Relaxed structures from a DFT study of Mo(HI)N adsorbed on Mo/N-terminated β-Mo2N(001)

They can include metastable forms and reference structures, such as a clean host or a free molecule. Learned potentials proposed many of the starting structures, and made any amorphous part.

A slab (HIMo73N37), relaxed in rev-vdW-DF2 with the first 72 atoms held:
112
Lattice="12.0037 0 0 -3.0009 9.0027 0 0 0 27.5" pbc="T T F"
Mo 1.511 1.5 6
Mo 7.512 1.5 6
Mo -1.49 4.501 6
Mo 4.511 4.501 6
Mo 1.51 7.502 6
Mo 7.512 7.502 6
N 0.01 0 6.094
N 6.012 0 6.094
N 3.011 3.001 6.094
N 9.013 3.001 6.094
N 0.01 6.002 6.094
N 6.012 6.002 6.094
Mo 4.511 1.5 6.189
Mo 10.513 1.5 6.189
Mo 1.511 4.501 6.189
Mo 7.512 4.501 6.189
Mo -1.49 7.502 6.189
Mo 4.511 7.502 6.189
Mo 3.011 0 7.997
Mo 9.013 0 7.997
Mo 0.01 3.001 7.997
Mo 6.012 3.001 7.997
Mo 3.011 6.002 7.997
Mo 9.013 6.002 7.997
N 1.511 1.5 8.091
N 7.512 1.5 8.091
N -1.49 4.501 8.091
N 4.511 4.501 8.091
N 1.51 7.502 8.091
N 7.512 7.502 8.091
Mo 0.01 0 8.185
Mo 6.012 0 8.185
Mo 3.011 3.001 8.185
Mo 9.013 3.001 8.185
Mo 0.01 6.002 8.185
Mo 6.012 6.002 8.185
Mo 4.511 1.5 9.993
Mo 10.513 1.5 9.993
Mo 1.511 4.501 9.993
Mo 7.512 4.501 9.993
Mo -1.49 7.502 9.993
Mo 4.511 7.502 9.993
N 3.011 0 10.088
N 9.013 0 10.088
N 0.01 3.001 10.088
N 6.012 3.001 10.088
N 3.011 6.002 10.088
N 9.013 6.002 10.088
Mo 1.511 1.5 10.182
Mo 7.512 1.5 10.182
Mo -1.49 4.501 10.182
Mo 4.511 4.501 10.182
Mo 1.51 7.502 10.182
Mo 7.512 7.502 10.182
Mo 0.01 0 11.99
Mo 6.012 0 11.99
Mo 3.011 3.001 11.99
Mo 9.013 3.001 11.99
Mo 0.01 6.002 11.99
Mo 6.012 6.002 11.99
N 4.511 1.5 12.084
N 10.513 1.5 12.084
N 1.511 4.501 12.084
N 7.512 4.501 12.084
N -1.49 7.502 12.084
N 4.511 7.502 12.084
Mo 3.011 0 12.178
Mo 9.013 0 12.178
Mo 0.01 3.001 12.178
Mo 6.012 3.001 12.178
Mo 3.011 6.002 12.178
Mo 9.013 6.002 12.178
N 3.006 3.017 14.049
N 9.035 2.971 14.044
N 6.027 6.011 14.045
N 6.002 0.005 14.063
Mo 7.518 1.476 14.106
Mo 4.505 4.539 14.134
N 0.002 6 14.057
Mo 1.485 7.575 14.139
N -2.982 8.997 14.067
Mo 1.5 1.522 14.161
Mo 1.437 4.424 14.22
Mo -1.493 4.491 14.16
Mo 7.523 4.452 14.227
Mo 4.557 7.52 14.229
Mo 7.472 7.534 14.18
Mo 4.509 1.496 14.255
Mo 10.557 1.524 14.257
Mo -1.462 7.517 14.261
Mo 2.99 0.005 15.996
Mo -0.003 2.992 15.994
Mo 3.022 2.975 16.042
Mo 6.007 3.044 15.967
Mo 9.051 3.05 16.04
Mo 0.032 5.985 16.049
Mo 2.924 5.976 16
Mo 9.029 5.994 15.984
Mo 6.216 5.971 16.099
Mo 3.109 8.889 16.134
Mo 5.885 8.935 16.131
Mo -2.968 8.998 16.061
N 7.504 1.622 16.176
N 1.498 1.527 16.347
N -1.462 4.517 16.348
N 4.509 4.502 16.251
N 1.427 7.55 16.305
N 7.605 7.535 16.353
Mo 4.446 6.714 17.745
N 4.484 8.535 17.665
I 3.074 5.083 19.535
H 3.858 5.054 21.045

A slab (HIMo73N37), relaxed in rev-vdW-DF2 with the first 72 atoms held:
112
Lattice="12.0037 0 0 -3.0009 9.0027 0 0 0 27.5" pbc="T T F"
Mo 1.511 1.5 6
Mo 7.512 1.5 6
Mo -1.49 4.501 6
Mo 4.511 4.501 6
Mo 1.51 7.502 6
Mo 7.512 7.502 6
N 0.01 0 6.094
N 6.012 0 6.094
N 3.011 3.001 6.094
N 9.013 3.001 6.094
N 0.01 6.002 6.094
N 6.012 6.002 6.094
Mo 4.511 1.5 6.189
Mo 10.513 1.5 6.189
Mo 1.511 4.501 6.189
Mo 7.512 4.501 6.189
Mo -1.49 7.502 6.189
Mo 4.511 7.502 6.189
Mo 3.011 0 7.997
Mo 9.013 0 7.997
Mo 0.01 3.001 7.997
Mo 6.012 3.001 7.997
Mo 3.011 6.002 7.997
Mo 9.013 6.002 7.997
N 1.511 1.5 8.091
N 7.512 1.5 8.091
N -1.49 4.501 8.091
N 4.511 4.501 8.091
N 1.51 7.502 8.091
N 7.512 7.502 8.091
Mo 0.01 0 8.185
Mo 6.012 0 8.185
Mo 3.011 3.001 8.185
Mo 9.013 3.001 8.185
Mo 0.01 6.002 8.185
Mo 6.012 6.002 8.185
Mo 4.511 1.5 9.993
Mo 10.513 1.5 9.993
Mo 1.511 4.501 9.993
Mo 7.512 4.501 9.993
Mo -1.49 7.502 9.993
Mo 4.511 7.502 9.993
N 3.011 0 10.088
N 9.013 0 10.088
N 0.01 3.001 10.088
N 6.012 3.001 10.088
N 3.011 6.002 10.088
N 9.013 6.002 10.088
Mo 1.511 1.5 10.182
Mo 7.512 1.5 10.182
Mo -1.49 4.501 10.182
Mo 4.511 4.501 10.182
Mo 1.51 7.502 10.182
Mo 7.512 7.502 10.182
Mo 0.01 0 11.99
Mo 6.012 0 11.99
Mo 3.011 3.001 11.99
Mo 9.013 3.001 11.99
Mo 0.01 6.002 11.99
Mo 6.012 6.002 11.99
N 4.511 1.5 12.084
N 10.513 1.5 12.084
N 1.511 4.501 12.084
N 7.512 4.501 12.084
N -1.49 7.502 12.084
N 4.511 7.502 12.084
Mo 3.011 0 12.178
Mo 9.013 0 12.178
Mo 0.01 3.001 12.178
Mo 6.012 3.001 12.178
Mo 3.011 6.002 12.178
Mo 9.013 6.002 12.178
N 0.001 0 14.048
N 6.02 0.015 14.038
N 2.989 3.012 14.055
N 9.022 2.995 14.065
Mo 4.557 4.502 14.139
N 0.012 6.012 14.052
N 6.015 5.994 14.067
Mo 1.526 7.513 14.134
Mo 7.502 7.504 14.103
Mo 1.501 1.49 14.162
Mo 4.477 1.525 14.23
Mo 7.552 1.451 14.173
Mo 1.431 4.441 14.224
Mo -1.468 4.487 14.161
Mo 4.53 7.545 14.229
Mo 10.544 1.532 14.257
Mo 7.506 4.503 14.258
Mo -1.497 7.5 14.258
Mo 0.059 0.044 16.045
Mo 3.024 0.004 15.986
Mo 0.006 2.997 15.989
Mo 2.995 3.005 16.044
Mo 6.003 3.013 15.996
Mo -0.03 6.002 16.049
Mo 2.978 5.954 16.021
Mo 9.036 5.974 15.97
Mo 6.014 0.161 16.096
Mo 8.988 3.026 16.058
Mo 5.897 6.088 16.14
Mo 5.952 8.862 16.13
N 1.459 7.526 16.247
N 7.648 7.479 16.172
N 1.525 1.529 16.349
N 4.523 4.431 16.305
N 7.553 1.567 16.356
N -1.474 4.474 16.351
N 5.571 7.453 17.665
Mo 3.747 7.434 17.785
I 2.063 6.078 19.537
H 2.039 6.832 21.066

A slab (HIMo73N37), relaxed in rev-vdW-DF2 with the first 72 atoms held:
112
Lattice="12.0037 0 0 -3.0009 9.0027 0 0 0 27.5" pbc="T T F"
Mo 1.511 1.5 6
Mo 7.512 1.5 6
Mo -1.49 4.501 6
Mo 4.511 4.501 6
Mo 1.51 7.502 6
Mo 7.512 7.502 6
N 0.01 0 6.094
N 6.012 0 6.094
N 3.011 3.001 6.094
N 9.013 3.001 6.094
N 0.01 6.002 6.094
N 6.012 6.002 6.094
Mo 4.511 1.5 6.189
Mo 10.513 1.5 6.189
Mo 1.511 4.501 6.189
Mo 7.512 4.501 6.189
Mo -1.49 7.502 6.189
Mo 4.511 7.502 6.189
Mo 3.011 0 7.997
Mo 9.013 0 7.997
Mo 0.01 3.001 7.997
Mo 6.012 3.001 7.997
Mo 3.011 6.002 7.997
Mo 9.013 6.002 7.997
N 1.511 1.5 8.091
N 7.512 1.5 8.091
N -1.49 4.501 8.091
N 4.511 4.501 8.091
N 1.51 7.502 8.091
N 7.512 7.502 8.091
Mo 0.01 0 8.185
Mo 6.012 0 8.185
Mo 3.011 3.001 8.185
Mo 9.013 3.001 8.185
Mo 0.01 6.002 8.185
Mo 6.012 6.002 8.185
Mo 4.511 1.5 9.993
Mo 10.513 1.5 9.993
Mo 1.511 4.501 9.993
Mo 7.512 4.501 9.993
Mo -1.49 7.502 9.993
Mo 4.511 7.502 9.993
N 3.011 0 10.088
N 9.013 0 10.088
N 0.01 3.001 10.088
N 6.012 3.001 10.088
N 3.011 6.002 10.088
N 9.013 6.002 10.088
Mo 1.511 1.5 10.182
Mo 7.512 1.5 10.182
Mo -1.49 4.501 10.182
Mo 4.511 4.501 10.182
Mo 1.51 7.502 10.182
Mo 7.512 7.502 10.182
Mo 0.01 0 11.99
Mo 6.012 0 11.99
Mo 3.011 3.001 11.99
Mo 9.013 3.001 11.99
Mo 0.01 6.002 11.99
Mo 6.012 6.002 11.99
N 4.511 1.5 12.084
N 10.513 1.5 12.084
N 1.511 4.501 12.084
N 7.512 4.501 12.084
N -1.49 7.502 12.084
N 4.511 7.502 12.084
Mo 3.011 0 12.178
Mo 9.013 0 12.178
Mo 0.01 3.001 12.178
Mo 6.012 3.001 12.178
Mo 3.011 6.002 12.178
Mo 9.013 6.002 12.178
N 9.035 2.974 14.043
N 6.034 6.007 14.023
N 6.008 0.002 14.073
Mo 7.524 1.475 14.098
N 3.01 3.017 14.051
Mo 4.508 4.536 14.134
N 0.003 5.999 14.058
Mo 1.495 7.566 14.148
N -2.978 8.998 14.066
Mo 1.502 1.517 14.164
Mo 1.445 4.43 14.224
Mo -1.494 4.492 14.166
Mo 7.532 4.472 14.237
Mo 4.551 7.508 14.232
Mo 7.486 7.513 14.166
Mo 4.511 1.494 14.253
Mo 10.558 1.526 14.255
Mo -1.473 7.506 14.266
Mo 3.001 -0.001 15.999
Mo 0.001 2.989 15.993
Mo 3.013 2.953 16.042
Mo 9.058 3.045 16.038
Mo 6.016 3.056 15.961
Mo 2.95 5.979 16.001
Mo 9.029 5.997 15.989
Mo 0.02 0 16.059
Mo 0.035 5.985 16.05
Mo 6.122 6 16.112
Mo 3.101 8.877 16.145
Mo 5.885 8.954 16.125
N 7.497 1.631 16.163
N 4.48 4.471 16.259
N 1.434 7.534 16.32
N 7.59 7.516 16.325
N 1.492 1.508 16.351
N -1.456 4.514 16.352
N 4.52 8.579 17.665
Mo 4.483 6.757 17.794
I 5.678 5.104 19.67
H 4.79 5.054 21.128

A slab (HIMo73N37), relaxed in rev-vdW-DF2 with the first 72 atoms held:
112
Lattice="12.0037 0 0 -3.0009 9.0027 0 0 0 27.5" pbc="T T F"
Mo 1.511 1.5 6
Mo 7.512 1.5 6
Mo -1.49 4.501 6
Mo 4.511 4.501 6
Mo 1.51 7.502 6
Mo 7.512 7.502 6
N 0.01 0 6.094
N 6.012 0 6.094
N 3.011 3.001 6.094
N 9.013 3.001 6.094
N 0.01 6.002 6.094
N 6.012 6.002 6.094
Mo 4.511 1.5 6.189
Mo 10.513 1.5 6.189
Mo 1.511 4.501 6.189
Mo 7.512 4.501 6.189
Mo -1.49 7.502 6.189
Mo 4.511 7.502 6.189
Mo 3.011 0 7.997
Mo 9.013 0 7.997
Mo 0.01 3.001 7.997
Mo 6.012 3.001 7.997
Mo 3.011 6.002 7.997
Mo 9.013 6.002 7.997
N 1.511 1.5 8.091
N 7.512 1.5 8.091
N -1.49 4.501 8.091
N 4.511 4.501 8.091
N 1.51 7.502 8.091
N 7.512 7.502 8.091
Mo 0.01 0 8.185
Mo 6.012 0 8.185
Mo 3.011 3.001 8.185
Mo 9.013 3.001 8.185
Mo 0.01 6.002 8.185
Mo 6.012 6.002 8.185
Mo 4.511 1.5 9.993
Mo 10.513 1.5 9.993
Mo 1.511 4.501 9.993
Mo 7.512 4.501 9.993
Mo -1.49 7.502 9.993
Mo 4.511 7.502 9.993
N 3.011 0 10.088
N 9.013 0 10.088
N 0.01 3.001 10.088
N 6.012 3.001 10.088
N 3.011 6.002 10.088
N 9.013 6.002 10.088
Mo 1.511 1.5 10.182
Mo 7.512 1.5 10.182
Mo -1.49 4.501 10.182
Mo 4.511 4.501 10.182
Mo 1.51 7.502 10.182
Mo 7.512 7.502 10.182
Mo 0.01 0 11.99
Mo 6.012 0 11.99
Mo 3.011 3.001 11.99
Mo 9.013 3.001 11.99
Mo 0.01 6.002 11.99
Mo 6.012 6.002 11.99
N 4.511 1.5 12.084
N 10.513 1.5 12.084
N 1.511 4.501 12.084
N 7.512 4.501 12.084
N -1.49 7.502 12.084
N 4.511 7.502 12.084
Mo 3.011 0 12.178
Mo 9.013 0 12.178
Mo 0.01 3.001 12.178
Mo 6.012 3.001 12.178
Mo 3.011 6.002 12.178
Mo 9.013 6.002 12.178
N 5.998 0.021 14.046
Mo 7.535 1.504 14.125
N 3.012 3.005 14.05
N 9.027 2.99 14.053
Mo 4.51 4.529 14.121
N 0.015 5.998 14.061
N 5.999 6.015 14.052
N -2.976 8.987 14.056
Mo 1.521 1.494 14.159
Mo 4.458 1.46 14.25
Mo 7.523 4.512 14.218
Mo 10.51 4.476 14.155
Mo 1.498 7.514 14.157
Mo 7.496 7.489 14.151
Mo 10.515 1.477 14.253
Mo 1.511 4.503 14.263
Mo -1.455 7.526 14.258
Mo 4.508 7.522 14.252
Mo 0.013 0.021 16.049
Mo 3.012 0.005 15.984
Mo 9.021 0.005 15.984
Mo 0.011 2.999 15.984
Mo 2.983 2.998 16.045
Mo 3.013 6.011 15.977
Mo 9.021 5.998 16.034
Mo 3.015 8.971 16.037
Mo 6.015 3.015 16.115
Mo 8.932 3.106 16.116
Mo 6.125 5.928 16.113
Mo 0.028 6.011 16.059
N 4.453 4.542 16.245
N 7.537 1.45 16.25
N 1.518 1.493 16.345
N -1.432 4.49 16.289
N 1.5 7.519 16.343
N 7.525 7.545 16.288
Mo 7.504 4.49 17.914
N 6.249 3.247 18.068
I 9.192 6.159 19.423
H 8.815 5.785 21.077
